Relaxed surfaces of CeRu2P2 (I4/mmm)

Miller indices refer to the conventional cell with roughly a = 4.0 Å, c = 9.9 Å. A slab's termination, or an adsorbate's site, needn't be the most stable one. Unless it was free, the lattice is the bulk crystal's, which may come from another functional.

A (001) slab (6 Ce, 12 P and 12 Ru atoms, net moment 5.6 μB), relaxed in r2SCAN:
30
Lattice="5.7405 0 0 0 5.7405 0 0 0 30.288" pbc="T T F"
Ce 0 0 8.002
P 2.87 0 8.962
P 0 2.87 8.965
Ru 1.45 1.448 10.177
Ru 4.291 1.448 10.177
Ru 1.45 4.293 10.177
Ru 4.291 4.293 10.177
P 0 0 11.264
P 2.87 2.87 11.41
Ce 2.87 0 12.678
Ce 0 2.87 12.679
P 2.87 2.87 13.947
P 0 0 13.976
Ru 1.435 1.435 15.144
Ru 4.305 1.435 15.144
Ru 1.435 4.305 15.144
Ru 4.305 4.305 15.144
P 2.87 0 16.341
P 0 2.87 16.312
Ce 0 0 17.609
Ce 2.87 2.87 17.61
P 2.87 0 18.878
P 0 2.87 19.024
Ru 1.45 1.423 20.111
Ru 4.291 1.423 20.111
Ru 1.45 4.318 20.111
Ru 4.291 4.318 20.111
P 0 0 21.323
P 2.87 2.87 21.326
Ce 0 2.87 22.286

A (001) slab (3 Ce, 6 P and 6 Ru atoms, net moment 1.2 μB), relaxed in r2SCAN with the first 5 atoms held:
15
Lattice="4.0592 0 0 0 4.0592 0 0 0 29.0258" pbc="T T F"
P 2.03 2.03 12.693
Ru 2.03 0 13.882
Ru 0 2.03 13.882
P 0 0 15.071
Ce 2.03 2.03 16.333
P 0 0 7.828
Ru 2.03 0 8.938
Ru 0 2.03 8.938
P 2.03 2.03 10.027
Ce 0 0 11.412
P 0 0 17.589
Ru 2.03 0 18.796
Ru 0 2.03 18.796
P 2.03 2.03 20.034
Ce 0 0 21.117
